Relaxed structures from a DFT study of these cases:
- tricarbonyl(1,3-cyclohexadiene)ruthenium adsorbed on a full inhibitor layer of butylphosphonic acid (bound by BuPO3H2 → PC4H10O3* + ½ H2; 5.7 per nm²) on bare Ru(0001)
- the reaction Ru(chd)(CO)3 → Ru(chd)(CO)2* + CO* (Ru(chd)(CO)3 = tricarbonyl(1,3-cyclohexadiene)ruthenium) at a full inhibitor layer of butylphosphonic acid (bound by BuPO3H2 → PC4H10O3* + ½ H2; 5.7 per nm²) on bare Ru(0001)
- the reaction Ru(chd)(CO)3 → C9H7O3Ru* + H* (by C-H scission; Ru(chd)(CO)3 = tricarbonyl(1,3-cyclohexadiene)ruthenium) at a full inhibitor layer of butylphosphonic acid (bound by BuPO3H2 → PC4H10O3* + ½ H2; 5.7 per nm²) on bare Ru(0001)
- the reaction [C4H11O3P]* + Ru(chd)(CO)3 → [C4H11O3P]Ru(chd)(CO)2* + CO (Ru(chd)(CO)3 = tricarbonyl(1,3-cyclohexadiene)ruthenium) at a full inhibitor layer of butylphosphonic acid (bound by BuPO3H2 → PC4H10O3* + ½ H2; 5.7 per nm²) on bare Ru(0001)
- tricarbonyl(1,3-cyclohexadiene)ruthenium adsorbed on a full inhibitor layer of butylphosphonic acid (bound by BuPO3H2 → PC4H10O3* + ½ H2; 5.7 per nm²), less one molecule per cell, on bare Ru(0001)
- the reaction Ru(chd)(CO)3 → C9H7O3Ru* + H* (by C-H scission; Ru(chd)(CO)3 = tricarbonyl(1,3-cyclohexadiene)ruthenium) at a full inhibitor layer of butylphosphonic acid (bound by BuPO3H2 → PC4H10O3* + ½ H2; 5.7 per nm²), less one molecule per cell, on bare Ru(0001)
- the reaction Ru(chd)(CO)3 → Ru(chd)(CO)2* + CO* (Ru(chd)(CO)3 = tricarbonyl(1,3-cyclohexadiene)ruthenium) at a full inhibitor layer of butylphosphonic acid (bound by BuPO3H2 → PC4H10O3* + ½ H2; 5.7 per nm²), less one molecule per cell, on bare Ru(0001)
- the reaction [C4H11O3P]* + Ru(chd)(CO)3 → [C4H11O3P]Ru(chd)(CO)2* + CO (Ru(chd)(CO)3 = tricarbonyl(1,3-cyclohexadiene)ruthenium) at a full inhibitor layer of butylphosphonic acid (bound by BuPO3H2 → PC4H10O3* + ½ H2; 5.7 per nm²), less one molecule per cell, on bare Ru(0001)

They can include metastable forms and reference structures, such as a clean host or a free molecule. Learned potentials proposed many of the starting structures, and made any amorphous part.

A slab (C41H88O27P8Ru101), relaxed in r2SCAN+rVV10 with the first 50 atoms held:
265
Lattice="13.485 0 0 -6.7425 11.6784 0 0 0 32.5" pbc="T T F"
Ru 0 1.557 6
Ru 2.697 1.557 6
Ru 5.394 1.557 6
Ru 8.091 1.557 6
Ru 10.788 1.557 6
Ru -1.349 3.893 6
Ru 1.348 3.893 6
Ru 4.045 3.893 6
Ru 6.742 3.893 6
Ru 9.439 3.893 6
Ru -2.697 6.229 6
Ru 0 6.229 6
Ru 2.697 6.229 6
Ru 5.394 6.229 6
Ru 8.091 6.229 6
Ru -4.046 8.564 6
Ru -1.349 8.564 6
Ru 1.348 8.564 6
Ru 4.045 8.564 6
Ru 6.742 8.564 6
Ru -5.394 10.9 6
Ru -2.697 10.9 6
Ru 0 10.9 6
Ru 2.697 10.9 6
Ru 5.394 10.9 6
Ru 1.348 0.779 8.126
Ru 4.045 0.779 8.126
Ru 6.742 0.779 8.126
Ru 9.439 0.779 8.126
Ru 12.136 0.779 8.126
Ru 0 3.114 8.126
Ru 2.697 3.114 8.126
Ru 5.394 3.114 8.126
Ru 8.091 3.114 8.126
Ru 10.788 3.114 8.126
Ru -1.349 5.45 8.126
Ru 1.348 5.45 8.126
Ru 4.045 5.45 8.126
Ru 6.742 5.45 8.126
Ru 9.439 5.45 8.126
Ru -2.697 7.786 8.126
Ru 0 7.786 8.126
Ru 2.697 7.786 8.126
Ru 5.394 7.786 8.126
Ru 8.091 7.786 8.126
Ru -4.046 10.121 8.126
Ru -1.349 10.121 8.126
Ru 1.348 10.121 8.126
Ru 4.045 10.121 8.126
Ru 6.742 10.121 8.126
Ru 10.783 1.548 10.239
Ru 0.004 1.559 10.243
Ru 2.693 1.559 10.24
Ru 5.395 1.562 10.228
Ru -1.352 3.888 10.237
Ru 1.341 3.908 10.247
Ru 4.048 3.906 10.245
Ru -1.349 8.559 10.248
Ru -2.694 10.897 10.243
Ru 0.008 10.892 10.242
Ru 8.096 1.564 10.256
Ru 6.762 3.901 10.271
Ru 9.431 3.898 10.282
Ru -2.721 6.221 10.268
Ru 0.008 6.228 10.262
Ru 2.692 6.231 10.274
Ru 5.403 6.231 10.266
Ru 8.104 6.221 10.283
Ru -4.055 8.558 10.258
Ru 1.354 8.559 10.259
Ru 4.047 8.561 10.269
Ru 6.745 8.568 10.274
Ru -5.401 10.899 10.264
Ru 2.707 10.889 10.258
Ru 5.397 10.892 10.264
Ru 4.047 0.792 12.245
Ru 6.72 0.758 12.241
Ru 2.694 3.123 12.247
Ru 9.429 0.75 12.285
Ru 1.352 0.794 12.285
Ru 12.12 0.806 12.26
Ru -0.008 3.103 12.283
Ru 5.385 3.115 12.257
Ru 10.831 3.061 12.274
Ru -1.363 5.425 12.274
Ru 6.758 5.444 12.326
Ru 1.341 5.455 12.327
Ru 4.055 5.47 12.299
Ru -2.701 7.798 12.28
Ru -0.005 7.788 12.272
Ru 2.707 7.802 12.323
Ru 5.405 7.782 12.273
Ru 8.084 7.797 12.323
Ru -4.044 10.14 12.271
Ru -1.327 10.128 12.274
Ru 1.368 10.104 12.272
Ru 4.063 10.101 12.326
Ru 6.745 10.141 12.332
Ru 8.043 3.049 12.388
Ru 9.488 5.461 12.458
H 9.467 3.841 13.197
H -1.502 4.687 14.016
O 4.052 0.818 14.315
O 11.958 0.891 14.306
O 2.673 3.151 14.332
O -0.159 7.805 14.346
O 6.679 0.568 14.386
O 9.237 0.573 14.361
O 0.163 3.048 14.353
O 5.138 3.222 14.435
O 8.094 8.036 14.408
O -3.936 10.231 14.412
H 4.143 2.984 14.527
O 6.646 5.23 14.488
O 1.312 5.293 14.503
O 4.118 5.524 14.536
O -2.626 8.173 14.454
O -1.169 10.146 14.519
O 4.274 10.114 14.482
O 7.818 2.68 14.567
H -1.469 6.384 14.616
O 2.943 7.73 14.574
H -3.289 8.963 14.55
O 6.679 10.555 14.629
H -0.382 11.298 14.628
C 10.049 5.464 14.714
H 3.409 6.84 14.712
O 1.595 0.639 14.821
C -1.939 5.436 14.782
H -5.898 11.535 14.778
P 1.381 3.798 14.883
H 9.632 6.445 14.9
P 5.276 11.186 14.929
P 8.005 1.233 14.951
P 5.314 4.71 14.997
P -1.192 8.698 14.98
H 5.321 8.75 14.997
P -3.737 11.644 14.982
O 5.749 7.985 15.466
C 9.508 4.441 15.611
H 1.142 6.455 15.6
O 1.521 9.592 15.582
H 8.442 4.341 15.699
H 7.386 5.885 15.694
P 7.312 7.953 15.672
P 2.19 8.309 15.865
C 10.254 3.298 15.984
C -1.414 4.8 16.038
H 9.776 2.364 16.216
C -1.848 3.445 16.224
H -0.398 5.053 16.297
O 1.284 7.116 16.344
O 7.564 6.584 16.388
H -1.224 2.601 16.45
H -5.611 10.067 16.588
H -2.083 11.428 16.555
H 0.956 11.392 16.647
H 10.968 0.583 16.67
C 8.027 0.759 16.697
H 0.037 1.132 16.738
H 2.202 2.7 16.735
C 1.486 3.519 16.675
C -1.409 8.403 16.744
C -3.169 11.427 16.685
C 5.045 11.536 16.691
H 6.317 3.749 16.773
C 5.387 4.329 16.752
H -1.198 7.333 16.844
H 4.595 3.584 16.893
H -2.492 8.485 16.883
H 9.081 0.675 16.971
H 0.536 3.097 17.001
H 4.165 9.036 16.962
C 7.877 9.049 16.962
H -3.44 10.412 16.972
H -4.565 8.742 17.093
H 2.691 5.234 17.221
H 3.834 7.35 17.239
C 3.373 8.34 17.211
H 4.665 10.667 17.223
C 12.992 0.455 17.412
H 6.215 1.561 17.583
H 3.594 1.688 17.635
C 1.886 4.629 17.643
H 5.767 6.29 17.628
H -6.531 11.337 17.637
Ru 10.661 4.624 17.731
H 0.364 9.192 17.691
C 3.202 0.686 17.826
C 7.29 1.506 17.799
H 1.055 5.321 17.784
H 2.116 0.783 17.912
H 7.65 2.537 17.867
C 5.378 5.319 17.919
C -0.71 9.174 17.853
H -1.039 10.215 17.851
H 6.135 9.307 18.205
H 4.355 5.47 18.259
C 9.784 6.207 18.335
C 7.146 8.905 18.296
H 12.058 2.078 18.466
H 7.038 7.846 18.536
H 2.305 9.666 18.545
C 2.756 8.667 18.571
C 12.638 1.185 18.709
H 7.256 4.683 18.711
H 1.948 7.96 18.79
H 3.255 3.547 18.901
O 9.287 7.05 18.943
C 2.297 4.072 19.001
C -1.452 4.738 19.006
H 0.415 11.435 19.023
C 3.787 0.163 19.136
H 4.875 0.239 19.082
C 7.525 0.782 19.127
C 9.818 3.55 19.058
C 6.217 4.747 19.058
H 0.081 1.546 19.168
H 5.895 3.717 19.246
H -0.63 7.509 19.196
C -1.036 8.527 19.199
H -3.168 10.773 19.214
H 10.907 0.015 19.315
H 8.606 0.693 19.282
H 1.572 3.313 19.315
H -2.121 8.415 19.29
H -4.535 9.355 19.349
H -5.666 10.686 19.319
C 7.891 9.6 19.435
H 4.557 9.371 19.484
H 4.318 7.652 19.647
C 11.86 0.362 19.725
C 3.796 8.614 19.683
H 3.12 5.916 19.804
O -0.694 4.762 19.872
O 9.532 2.937 19.989
C 2.407 5.139 20.082
H 5.68 11.165 20.052
H 5.827 1.564 20.248
H 1.446 5.623 20.249
H 6.452 6.577 20.194
H 0.566 9.447 20.344
H 2.183 0.8 20.449
C 3.273 0.867 20.382
C 6.903 1.427 20.358
H 3.535 1.927 20.389
C 6.161 5.538 20.354
C -0.511 9.287 20.409
H -0.986 10.266 20.501
H 11.63 0.96 20.609
H 7.339 2.402 20.562
H 5.157 5.536 20.783
C 7.42 9.192 20.824
H 6.336 9.272 20.932
H 2.737 4.712 21.032
H 7.697 8.157 21.032
H 6.842 5.117 21.097
C 3.217 8.84 21.07
H 2.757 9.829 21.147
H 7.065 0.802 21.239
H 3.691 0.418 21.285
H 2.451 8.097 21.304
H -0.709 8.735 21.33
H -5.607 9.819 21.592
H 3.99 8.775 21.839
